Relaxed structures from a DFT study of these cases:
- W on Ga's site with added H near the interface of amorphous HfO2 on amorphous InGaZnO4
- W on Ga's site near the interface of amorphous HfO2 on amorphous InGaZnO4

They can include metastable forms and reference structures, such as a clean host or a free molecule. Learned potentials proposed many of the starting structures, and made any amorphous part.

A periodic cell (Ga20Hf40In20O160Zn20), relaxed in r2SCAN:
260
Lattice="11 0 0 0 11 0 0 0 26.3517" pbc="T T T"
O 7.862 1.168 0.039
O 5.99 8.486 0.099
In 1.656 9.374 0.286
O 4.333 5.805 0.417
O 5.129 0.184 0.506
Ga 0.701 4.408 0.738
O 3.383 8.333 0.673
O 10.217 5.631 0.844
Zn 5.17 2.14 1.045
In 9.523 2.155 0.994
O 0.14 7.996 1.139
O 7.561 9.877 1.508
Zn 6.892 7.533 1.576
O 7.099 5.471 1.654
In 4.787 9.632 1.841
In 9.614 9.607 1.895
O 0.655 10.354 1.863
In 1.795 1.099 1.951
O 0.609 2.882 1.98
O 1.749 5.436 1.959
Zn 7.187 0.659 2.098
O 3.562 2.213 2.196
In 3.584 6.644 2.242
Ga 8.896 5.557 2.251
O 8.703 7.52 2.267
O 6.572 2.466 2.371
Ga 0.605 6.844 2.514
O 9.191 0.868 2.697
O 9.136 3.708 2.694
O 5.303 7.802 2.776
O 3.128 10.5 2.824
Zn 2.86 3.844 2.866
Zn 6.183 4.259 2.96
O 1.944 7.905 3.125
O 4.449 4.899 3.411
O 5.765 10.903 3.423
O 10.386 5.985 3.62
Ga 1.555 9.68 3.617
Zn 4.153 0.995 3.719
Zn 8.089 2.459 3.92
In 0.009 3.893 3.851
O 10.287 9.314 3.935
O 1.165 0.646 4.125
O 1.92 4.065 4.544
O 7.626 5.99 4.465
In 9.053 7.637 4.511
In 10.12 0.392 4.649
In 5.729 7.235 4.759
O 3.612 6.813 4.882
O 7.239 8.687 4.938
Ga 6.717 10.402 4.894
O 6.682 3.32 5.008
O 8.073 0.69 5.25
O 10.138 2.613 5.218
O 3.668 1.822 5.369
In 3.635 4.788 5.519
O 2.016 9.459 5.466
Ga 7.233 4.843 5.876
In 1.971 0.673 6.139
Zn 5.355 2.161 6.089
Ga 2.946 7.987 6.095
O 5.62 5.663 6.266
O 5.882 0.052 6.41
O 9.866 7.53 6.435
O 10.881 10.782 6.519
O 4.731 8.456 6.631
Zn 0.337 8.822 6.72
Ga 10.593 2.981 6.99
Ga 7.648 0.908 7.121
O 0.058 4.725 7.247
O 1.723 7.334 7.272
O 8.311 4.896 7.366
O 3.323 4.366 7.508
Ga 9.777 6.061 7.49
Ga 4.797 10.025 7.624
O 0.954 1.894 7.734
O 6.448 2.28 7.669
Zn 5.548 6.979 7.718
O 3.139 10.866 7.703
O 9.127 2.117 7.785
Zn 1.737 5.487 7.962
O 8.376 10.544 8.115
In 10.287 0.368 8.53
O 7.141 7.337 8.717
O 0.576 9.586 8.761
In 7.788 3.436 8.946
O 5.733 10.528 9.115
Zn 5.405 1.438 9.23
O 4.617 6.25 9.204
O 10.364 6.6 9.2
Ga 2.372 9.936 9.165
Zn 2.072 2.177 9.313
Ga 4.156 4.431 9.304
O 3.661 8.711 9.287
In 7.446 9.213 9.416
O 3.939 2.596 9.62
O 2.377 5.31 9.877
Ga 10.96 8.254 9.908
O 6.2 4.429 10.018
Ga 3.213 7.13 10.158
O 2.278 0.365 10.337
O 6.923 1.94 10.338
O 9.246 3.892 10.37
O 9.873 0.886 10.524
O 9.369 8.95 10.487
In 6.423 6.473 10.573
Ga 9.853 5.591 10.672
O 1.539 7.904 10.808
O 1.077 2.714 10.934
In 7.923 0.501 11.388
O 6.717 8.507 11.361
Zn 0.605 0.667 11.458
Ga 1.868 4.271 11.521
O 8.399 6.311 11.521
In 3.813 0.463 11.747
Zn 6.6 3.315 11.72
O 4.544 7.058 11.696
O 0.225 5.224 11.829
O 3.674 4.358 11.953
In 9.982 3.044 12.172
O 5.719 10.862 12.22
In 8.899 8.336 12.443
Ga 5.159 8.878 12.407
O 3.338 9.482 12.434
O 0.594 10.031 12.51
Ga 1.586 8.486 12.657
O 8.044 2.108 12.799
Ga 3.921 5.826 12.97
O 8.465 10.401 13.031
O 6.403 4.559 13.122
O 10.958 1.56 13.244
O 10.858 7.571 13.175
Zn 8.041 5.627 13.44
O 2.385 6.867 13.434
O 3.044 1.045 13.572
O 1.508 3.991 13.552
O 9.632 4.483 13.833
Zn 10.404 10.659 13.794
Hf 0.476 5.808 13.959
O 7.954 7.439 13.988
O 4.911 8.449 14.288
Hf 1.578 2.165 14.353
Zn 3.535 10.242 14.423
Hf 7.661 0.916 14.513
O 4.451 5.692 14.777
O 5.873 2.133 14.9
Zn 6.798 8.466 14.951
Hf 5.83 4.229 15.06
O 2.114 8.99 15.071
O 9.322 10.937 15.344
O 6.736 10.409 15.458
Hf 3.308 7.394 15.56
O 0.966 0.413 15.726
O 8.588 2.347 15.67
O 7.399 5.207 15.741
O 1.81 5.916 15.732
O 10.318 6.018 15.686
O 0.217 2.879 15.824
O 2.901 2.723 15.852
Hf 9.407 4.224 15.974
O 4.241 10.778 16.183
Hf 4.594 1.713 16.476
Hf 10.193 1.236 16.559
Hf 1.12 9.693 16.803
O 5.322 3.679 16.968
O 7.262 8.129 16.961
O 4.559 8.144 17.113
O 10.599 8.252 17.056
Hf 5.837 9.813 17.2
Hf 0.551 6.431 17.292
O 2.146 7.85 17.336
Hf 1.826 3.43 17.453
O 10.964 4.389 17.535
O 8.582 4.659 17.829
Hf 7.195 6.062 17.776
O 10.407 10.629 17.86
O 5.773 1.08 17.991
Hf 8.961 8.863 18.131
O 9.373 2.018 18.285
O 3.478 2.385 18.34
O 2.303 10.373 18.253
O 2.128 5.212 18.471
O 7.67 10.377 18.495
O 1.013 2.058 18.613
O 5.939 5.251 18.974
Hf 3.369 8.564 18.961
Hf 5.265 3.336 19.08
O 8.262 7.19 19.078
O 5.079 9.762 19.107
Hf 9.969 3.828 19.254
O 10.665 6.172 19.286
Hf 9.669 0.51 19.665
Hf 2.539 0.926 19.668
O 1.461 8.029 19.755
Hf 6.238 0.311 19.954
O 9.851 9.177 19.964
O 6.83 2.585 20.123
O 3.77 6.98 20.18
Hf 1.517 5.993 20.27
O 4.529 1.352 20.443
O 8.639 4.792 20.401
O 0.514 0.29 20.587
O 9.735 2.296 20.745
O 4.3 3.987 20.745
O 0.499 4.174 20.693
O 2.925 9.995 20.677
O 8.091 0.225 20.928
Hf 9.279 6.674 20.855
Hf 0.681 9.267 21.136
O 2.272 2.126 21.362
Hf 7.53 3.681 21.711
O 5.947 10.037 21.651
Hf 4.434 5.815 21.751
O 0.069 7.144 21.765
O 7.942 7.869 21.812
Hf 0.389 2.425 21.878
O 6.41 5.354 22.088
O 2.351 5.904 22.113
Hf 4.097 2.462 22.32
Hf 4.051 9.493 22.386
Hf 7.901 9.806 22.404
O 10.062 9.638 22.595
O 2.016 8.777 22.666
O 8.827 5.57 22.76
O 3.95 0.411 22.922
O 6.136 2.554 22.856
O 4.891 7.551 22.918
O 8.717 2.916 23.198
O 4.049 4.362 23.234
O 0.55 0.919 23.456
Hf 7.19 6.785 23.48
Hf 1.399 7.041 23.478
O 0.37 3.516 23.553
O 8.459 0.157 24.017
O 7.166 8.808 24.083
O 3.18 2.258 24.348
Hf 9.585 4.496 24.35
Hf 10.361 10.498 24.415
Hf 7.318 2.052 24.526
O 6.058 0.427 24.599
O 10.983 6.097 24.612
O 3.914 9.432 24.557
O 2.865 6.451 24.718
O 5.785 5.994 24.785
O 0.529 8.706 24.929
Hf 4.067 0.42 24.981
Hf 1.108 2.143 25.02
O 8.421 6.448 25.136
Hf 3.833 4.436 25.217
Hf 4.493 7.535 25.32
O 8.018 3.771 25.447
O 5.394 3.198 25.789
Hf 7.207 10.106 25.781
O 10.75 0.841 25.946
O 10.57 3.367 25.926
Hf 10.048 7.344 25.891
O 9.215 9.318 25.901
O 2.099 3.797 26.032
O 2.312 0.471 26.156
Zn 6.629 4.901 26.223
